Relaxed structures: In2S2Te

In In2S2Te, every In atom was replaced by Y, La or Lu. Each began in the structure of In2S2Te, and the atoms and the lattice relaxed within its symmetry.

Y2S2Te (Immm), relaxed in r2SCAN (VASP):
{"group": "Immm", "cell": {"a": 4.195, "b": 5.354, "c": 13.476}, "sites": [["S", "4j", 0, 0.5, 0.2035], ["Te", "2b", 0, 0.5, 0.5], ["Y", "4i", 0, 0, 0.1665]]}

Y2S2Te (Immm), relaxed in PBEsol (VASP):
{"group": "Immm", "cell": {"a": 4.135, "b": 5.315, "c": 13.26}, "sites": [["S", "4j", 0, 0.5, 0.2011], ["Te", "2b", 0, 0.5, 0.5], ["Y", "4i", 0, 0, 0.1675]]}

La2S2Te (Immm), relaxed in r2SCAN (VASP):
{"group": "Immm", "cell": {"a": 4.508, "b": 5.521, "c": 14.505}, "sites": [["La", "4i", 0, 0, 0.1619], ["S", "4j", 0, 0.5, 0.215], ["Te", "2b", 0, 0.5, 0.5]]}

La2S2Te (Immm), relaxed in PBEsol (VASP):
{"group": "Immm", "cell": {"a": 4.457, "b": 5.445, "c": 14.328}, "sites": [["La", "4i", 0, 0, 0.1617], ["S", "4j", 0, 0.5, 0.2158], ["Te", "2b", 0, 0.5, 0.5]]}

Lu2S2Te (Immm), relaxed in PBEsol (VASP):
{"group": "Immm", "cell": {"a": 4.026, "b": 5.228, "c": 12.941}, "sites": [["Lu", "4i", 0, 0, 0.1691], ["S", "4j", 0, 0.5, 0.1976], ["Te", "2b", 0, 0.5, 0.5]]}

Lu2S2Te (Immm), held on the lattice of In2S2Te, relaxed in r2SCAN (VASP):
{"group": "Immm", "cell": {"a": 3.915, "b": 5.405, "c": 12.941}, "sites": [["Lu", "4i", 0, 0, 0.1711], ["S", "4j", 0, 0.5, 0.1926], ["Te", "2b", 0, 0.5, 0.5]]}

Lu2S2Te (Immm), held on the lattice of In2S2Te, relaxed in PBEsol (VASP):
{"group": "Immm", "cell": {"a": 3.838, "b": 5.426, "c": 12.867}, "sites": [["Lu", "4i", 0, 0, 0.1726], ["S", "4j", 0, 0.5, 0.19], ["Te", "2b", 0, 0.5, 0.5]]}
